Relaxed structures from a DFT study of these cases:
- As in place of one Ru atom 0.2 Å below the Ru/Si-terminated CsCl-type RuSi(110) surface
- As in place of one Ru atom 2.2 Å below the Ru/Si-terminated CsCl-type RuSi(110) surface
- As in place of one Ru atom 4.2 Å below the Ru/Si-terminated CsCl-type RuSi(110) surface

They can include metastable forms, forms that only their symmetry keeps from distorting, and reference structures, such as a clean host or a free molecule. Many lattices were held, and may come from another functional. Learned potentials proposed many of the starting structures, and made any amorphous part.

A slab (1 As, 35 Ru and 36 Si atoms), relaxed in rev-vdW-DF2 with the first 24 atoms held:
72
Lattice="8.7915 0 0 -2.9305 8.2887 0 0 0 23.9" pbc="T T F"
Ru 4.396 0 5.5
Si 1.954 0.691 5.5
Ru -0.488 1.381 5.5
Si 5.861 2.072 5.5
Ru 3.419 2.763 5.5
Si 0.977 3.454 5.5
Ru -1.465 4.144 5.5
Si 4.884 4.835 5.5
Ru 2.442 5.526 5.5
Si 0 6.216 5.5
Ru -2.442 6.907 5.5
Si 3.907 7.598 5.5
Si 0 0 7.572
Ru 6.349 0.691 7.572
Si 3.907 1.381 7.572
Ru 1.465 2.072 7.572
Si -0.977 2.763 7.572
Ru 5.373 3.454 7.572
Si 2.93 4.144 7.572
Ru 0.488 4.835 7.572
Si -1.954 5.526 7.572
Ru 4.396 6.216 7.572
Si 1.954 6.907 7.572
Ru -0.489 7.598 7.572
Ru 4.399 0.004 9.638
Si 1.954 0.7 9.648
Ru 8.287 1.374 9.638
Si 5.859 2.073 9.644
Ru 3.429 2.768 9.625
Si 0.981 3.448 9.642
Ru 7.319 4.14 9.629
Si 4.88 4.836 9.64
Ru 2.441 5.528 9.624
Ru -2.432 6.91 9.636
Si 3.905 7.596 9.641
Si 0.004 6.215 9.656
Si 0.015 -0.001 11.731
Ru 6.336 0.69 11.74
Si 3.894 1.383 11.733
Ru 1.474 2.076 11.663
Si -0.951 2.767 11.723
Ru 5.367 3.449 11.714
Si 2.913 4.139 11.728
Ru 0.482 4.841 11.68
Si 6.836 5.521 11.708
Ru 4.39 6.22 11.686
Si 1.947 6.917 11.722
Ru -0.47 7.61 11.714
Ru -0.393 1.389 13.739
Ru -1.435 4.124 13.723
Ru 2.417 5.534 13.709
Ru -2.431 6.883 13.71
Ru 4.353 0.021 13.836
Si 5.877 2.083 13.821
Ru 3.354 2.758 13.763
Si 4.892 4.851 13.806
Si 0.004 6.185 13.774
Si 3.894 7.596 13.819
Si 1.942 0.724 13.943
Si 1 3.375 13.988
Ru 5.359 3.498 15.734
Ru 4.353 6.217 15.743
Ru 6.46 0.738 15.758
Si 2.892 4.173 15.839
Ru 0.487 4.876 15.77
Ru -0.615 7.496 15.836
Si -0.997 2.858 15.885
Si 5.833 8.204 15.866
Si 4.112 1.423 15.98
Si 6.775 5.515 16.013
Si 1.979 6.979 15.962
As 2.361 0.965 17.499

A slab (1 As, 35 Ru and 36 Si atoms), relaxed in rev-vdW-DF2 with the first 24 atoms held:
72
Lattice="8.7915 0 0 -2.9305 8.2887 0 0 0 23.9" pbc="T T F"
Ru 4.396 0 5.5
Si 1.954 0.691 5.5
Ru -0.488 1.381 5.5
Si 5.861 2.072 5.5
Ru 3.419 2.763 5.5
Si 0.977 3.454 5.5
Ru -1.465 4.144 5.5
Si 4.884 4.835 5.5
Ru 2.442 5.526 5.5
Si 0 6.216 5.5
Ru -2.442 6.907 5.5
Si 3.907 7.598 5.5
Si 0 0 7.572
Ru 6.349 0.691 7.572
Si 3.907 1.381 7.572
Ru 1.465 2.072 7.572
Si -0.977 2.763 7.572
Ru 5.373 3.454 7.572
Si 2.93 4.144 7.572
Ru 0.488 4.835 7.572
Si -1.954 5.526 7.572
Ru 4.396 6.216 7.572
Si 1.954 6.907 7.572
Ru -0.489 7.598 7.572
Ru 4.402 0 9.631
Si 1.955 0.699 9.643
Ru 8.297 1.377 9.623
Si 5.861 2.068 9.64
Ru 3.426 2.762 9.621
Si 0.982 3.445 9.647
Ru 7.325 4.144 9.635
Si 4.879 4.83 9.643
Ru 2.447 5.526 9.634
Ru 6.341 6.903 9.643
Si 3.908 7.597 9.642
Si 0.003 6.218 9.658
Si 0.024 0.015 11.723
Ru 6.369 0.69 11.705
Si 3.892 1.375 11.731
Ru 1.471 2.07 11.662
Si -0.963 2.77 11.726
Ru 5.353 3.442 11.703
Si 2.917 4.129 11.737
Ru 0.495 4.832 11.692
Si -1.954 5.526 11.714
Ru 4.38 6.206 11.732
Si 1.957 6.893 11.727
Ru -0.469 7.598 11.695
Ru -0.417 1.433 13.742
Ru -1.473 4.166 13.707
Ru -2.419 6.947 13.725
Ru 1.494 8.285 13.741
Si 5.875 2.059 13.82
Ru 3.35 2.723 13.764
Si 4.901 4.834 13.805
Ru 2.38 5.482 13.796
Si -0.015 6.244 13.774
Si 3.911 7.598 13.818
Si 0.979 3.422 13.929
Si 1.924 0.768 14.006
Ru 5.345 3.421 15.733
Ru 4.405 6.204 15.729
Ru 6.473 0.689 15.764
Ru 0.315 4.82 15.836
Ru -0.437 7.564 15.77
Si 3.995 1.3 15.873
Si 7.744 2.777 15.868
Si -2.863 8.217 15.91
Si 3.03 4.184 15.952
Si 6.774 5.51 15.983
Si 2.01 6.906 15.96
As 1.396 3.412 17.487

A slab (1 As, 35 Ru and 36 Si atoms), relaxed in rev-vdW-DF2 with the first 24 atoms held:
72
Lattice="8.7915 0 0 -2.9305 8.2887 0 0 0 23.9" pbc="T T F"
Ru 4.396 0 5.5
Si 1.954 0.691 5.5
Ru -0.488 1.381 5.5
Si 5.861 2.072 5.5
Ru 3.419 2.763 5.5
Si 0.977 3.454 5.5
Ru -1.465 4.144 5.5
Si 4.884 4.835 5.5
Ru 2.442 5.526 5.5
Si 0 6.216 5.5
Ru -2.442 6.907 5.5
Si 3.907 7.598 5.5
Si 0 0 7.572
Ru 6.349 0.691 7.572
Si 3.907 1.381 7.572
Ru 1.465 2.072 7.572
Si -0.977 2.763 7.572
Ru 5.373 3.454 7.572
Si 2.93 4.144 7.572
Ru 0.488 4.835 7.572
Si -1.954 5.526 7.572
Ru 4.396 6.216 7.572
Si 1.954 6.907 7.572
Ru -0.489 7.598 7.572
Ru 4.394 0.002 9.631
Si 1.952 0.699 9.646
Ru 8.295 1.378 9.623
Si 5.86 2.074 9.642
Ru 3.427 2.769 9.622
Si 0.977 3.45 9.647
Ru 7.318 4.141 9.632
Si 4.88 4.839 9.644
Ru 2.443 5.531 9.631
Ru -2.436 6.908 9.637
Si 3.912 7.6 9.642
Si 0 6.218 9.658
Si 0.02 0.007 11.728
Ru 6.354 0.699 11.705
Si 3.892 1.38 11.714
Ru 1.465 2.074 11.659
Si -0.964 2.765 11.722
Ru 5.354 3.452 11.714
Si 2.911 4.141 11.724
Ru 0.476 4.832 11.694
Si -1.953 5.524 11.719
Ru 4.401 6.226 11.705
Si 1.957 6.914 11.714
Ru -0.478 7.602 11.72
Ru 4.414 0.029 13.747
Ru -0.422 1.386 13.724
Ru 3.323 2.739 13.74
Ru 7.321 4.132 13.747
Ru 2.419 5.529 13.722
Si 5.878 2.068 13.822
Si 4.896 4.841 13.821
Si -0.007 6.218 13.816
Ru -2.426 6.902 13.757
Si 3.915 7.595 13.831
Si 0.962 3.4 13.922
Si 1.93 0.742 13.951
Ru 5.287 3.402 15.732
Ru 6.476 0.736 15.767
Si 2.936 4.096 15.781
Ru 0.488 4.842 15.767
Ru 4.366 6.193 15.765
Ru -0.45 7.614 15.769
Si 3.985 1.304 15.924
Si 7.767 2.879 15.921
Si 6.806 5.477 15.94
Si 1.985 7.058 15.915
Si -2.891 8.202 15.896
As 2.373 5.461 17.684

A slab (1 As, 35 Ru and 36 Si atoms), relaxed in rev-vdW-DF2 with the first 24 atoms held:
72
Lattice="8.7915 0 0 -2.9305 8.2887 0 0 0 23.9" pbc="T T F"
Ru 4.396 0 5.5
Si 1.954 0.691 5.5
Ru -0.488 1.381 5.5
Si 5.861 2.072 5.5
Ru 3.419 2.763 5.5
Si 0.977 3.454 5.5
Ru -1.465 4.144 5.5
Si 4.884 4.835 5.5
Ru 2.442 5.526 5.5
Si 0 6.216 5.5
Ru -2.442 6.907 5.5
Si 3.907 7.598 5.5
Si 0 0 7.572
Ru 6.349 0.691 7.572
Si 3.907 1.381 7.572
Ru 1.465 2.072 7.572
Si -0.977 2.763 7.572
Ru 5.373 3.454 7.572
Si 2.93 4.144 7.572
Ru 0.488 4.835 7.572
Si -1.954 5.526 7.572
Ru 4.396 6.216 7.572
Si 1.954 6.907 7.572
Ru -0.489 7.598 7.572
Si 1.952 0.687 9.643
Ru -0.483 1.382 9.643
Si 5.86 2.075 9.638
Ru 3.41 2.756 9.633
Si 0.977 3.456 9.636
Ru -1.465 4.147 9.631
Si 4.887 4.836 9.642
Ru 2.45 5.528 9.631
Si -0.004 6.215 9.642
Ru 6.342 6.908 9.642
Si 3.911 7.597 9.642
Ru 1.468 8.287 9.646
Ru 6.362 0.702 11.72
Si 3.902 1.371 11.715
Ru 1.471 2.082 11.73
Si -0.973 2.766 11.682
Ru 5.381 3.46 11.698
Si 2.937 4.146 11.715
Ru 0.482 4.837 11.698
Si 6.835 5.522 11.733
Ru 4.385 6.213 11.723
Si 1.953 6.908 11.716
Ru -0.504 7.592 11.712
Si -0.004 0.011 11.754
Ru 1.454 8.27 13.741
Si 1.963 0.689 13.84
Ru -0.503 1.472 13.778
Si 5.807 1.944 13.841
Ru 3.486 2.77 13.756
Si 1.123 3.4 13.847
Si 4.808 4.874 13.834
Ru 2.394 5.508 13.755
Si 0.007 6.267 13.828
Ru 6.317 6.946 13.751
Si 3.895 7.587 13.838
As 7.365 4.029 14.144
Ru 6.354 0.659 15.794
Ru 1.53 2.061 15.798
Ru 5.503 3.467 15.763
Ru 0.385 4.778 15.765
Ru 4.363 6.181 15.79
Ru -0.501 7.566 15.784
Si 2.931 4.136 15.921
Si 3.942 1.369 15.983
Si 1.928 6.874 15.97
Si 5.868 8.261 15.977
Si 6.725 5.776 16.342
Si -0.845 2.444 16.352

A slab (1 As, 35 Ru and 36 Si atoms), relaxed in rev-vdW-DF2 with the first 24 atoms held:
72
Lattice="8.7915 0 0 -2.9305 8.2887 0 0 0 23.9" pbc="T T F"
Ru 4.396 0 5.5
Si 1.954 0.691 5.5
Ru -0.488 1.381 5.5
Si 5.861 2.072 5.5
Ru 3.419 2.763 5.5
Si 0.977 3.454 5.5
Ru -1.465 4.144 5.5
Si 4.884 4.835 5.5
Ru 2.442 5.526 5.5
Si 0 6.216 5.5
Ru -2.442 6.907 5.5
Si 3.907 7.598 5.5
Si 0 0 7.572
Ru 6.349 0.691 7.572
Si 3.907 1.381 7.572
Ru 1.465 2.072 7.572
Si -0.977 2.763 7.572
Ru 5.373 3.454 7.572
Si 2.93 4.144 7.572
Ru 0.488 4.835 7.572
Si -1.954 5.526 7.572
Ru 4.396 6.216 7.572
Si 1.954 6.907 7.572
Ru -0.489 7.598 7.572
Si 1.95 0.694 9.647
Ru 8.298 1.385 9.62
Si 5.872 2.066 9.638
Ru 3.434 2.773 9.621
Si 0.972 3.444 9.638
Ru -1.466 4.146 9.644
Si 4.89 4.842 9.642
Ru 2.436 5.526 9.629
Si -0.009 6.221 9.641
Ru -2.437 6.906 9.627
Si 3.908 7.6 9.646
Ru 1.454 8.288 9.618
Si -0.003 0.006 11.684
Ru 6.332 0.687 11.669
Si 3.896 1.368 11.709
Ru 1.473 2.085 11.659
Ru 5.387 3.451 11.724
Si 2.924 4.141 11.719
Ru 0.471 4.831 11.722
Ru 4.408 6.214 11.686
Si 1.967 6.923 11.718
Ru -0.49 7.596 11.701
Si -0.999 2.832 11.823
Si 6.863 5.442 11.79
Ru -0.464 1.325 13.633
Ru 4.411 0.003 13.736
Ru 3.394 2.748 13.718
Ru 2.458 5.512 13.71
Ru -2.419 6.846 13.702
Si 1.966 0.71 13.797
Si 5.918 2.126 13.823
Si 0.864 3.483 13.827
Si 4.951 4.812 13.799
Si -0.016 6.173 13.81
Si 3.884 7.593 13.803
Ru 6.414 0.734 15.749
Ru 5.353 3.463 15.737
Ru 4.392 6.215 15.732
Ru -0.502 7.619 15.725
Si 3.832 1.406 15.849
Ru 1.361 2.08 15.754
Si 2.931 4.11 15.835
Ru 0.497 4.889 15.76
Si -1.951 5.528 15.758
Si 1.987 6.977 15.891
Si 5.855 8.215 15.858
As 7.689 3.104 16.576
Si -0.06 1.354 17.836

A slab (1 As, 35 Ru and 36 Si atoms), relaxed in rev-vdW-DF2 with the first 24 atoms held:
72
Lattice="8.7915 0 0 -2.9305 8.2887 0 0 0 23.9" pbc="T T F"
Ru 4.396 0 5.5
Si 1.954 0.691 5.5
Ru -0.488 1.381 5.5
Si 5.861 2.072 5.5
Ru 3.419 2.763 5.5
Si 0.977 3.454 5.5
Ru -1.465 4.144 5.5
Si 4.884 4.835 5.5
Ru 2.442 5.526 5.5
Si 0 6.216 5.5
Ru -2.442 6.907 5.5
Si 3.907 7.598 5.5
Si 0 0 7.572
Ru 6.349 0.691 7.572
Si 3.907 1.381 7.572
Ru 1.465 2.072 7.572
Si -0.977 2.763 7.572
Ru 5.373 3.454 7.572
Si 2.93 4.144 7.572
Ru 0.488 4.835 7.572
Si -1.954 5.526 7.572
Ru 4.396 6.216 7.572
Si 1.954 6.907 7.572
Ru -0.489 7.598 7.572
Ru 4.408 0.004 9.634
Si 1.943 0.714 9.602
Si 5.864 2.072 9.643
Ru 3.419 2.766 9.65
Si 4.882 4.834 9.643
Si 0.011 6.193 9.602
Ru 6.337 6.903 9.635
Si 3.908 7.597 9.638
Ru 8.295 1.384 9.655
Si 0.977 3.454 9.679
Ru -1.465 4.141 9.652
Ru 2.45 5.523 9.657
Si 8.686 0.033 11.745
Ru 6.327 0.693 11.74
Si 3.943 1.461 11.741
Ru 1.464 2.059 11.729
Ru 5.372 3.452 11.735
Ru 0.49 4.85 11.731
Si 6.8 5.442 11.742
Ru 4.419 6.211 11.741
Si 2.061 6.872 11.745
Si -0.967 2.767 11.762
Si 2.921 4.139 11.762
As -0.488 7.593 11.913
Ru 1.404 8.261 13.75
Ru -0.489 1.383 13.789
Ru 3.404 2.757 13.788
Ru -1.45 4.147 13.789
Ru 2.444 5.521 13.79
Ru -2.38 6.93 13.751
Si 5.849 2.061 13.889
Si 0.977 3.452 13.921
Si 4.897 4.842 13.89
Si 3.909 7.595 13.886
Si 1.922 0.776 14.054
Si 0.033 6.128 14.054
Ru 6.322 0.679 15.809
Ru 5.373 3.451 15.817
Ru 4.426 6.225 15.81
Ru 1.443 2.1 15.907
Ru 0.512 4.804 15.907
Ru -0.488 7.596 15.887
Si 8.778 0.015 16.033
Si 3.9 1.397 16.04
Si -1.946 5.507 16.04
Si 1.968 6.89 16.034
Si 7.789 2.753 16.05
Si 2.957 4.153 16.051
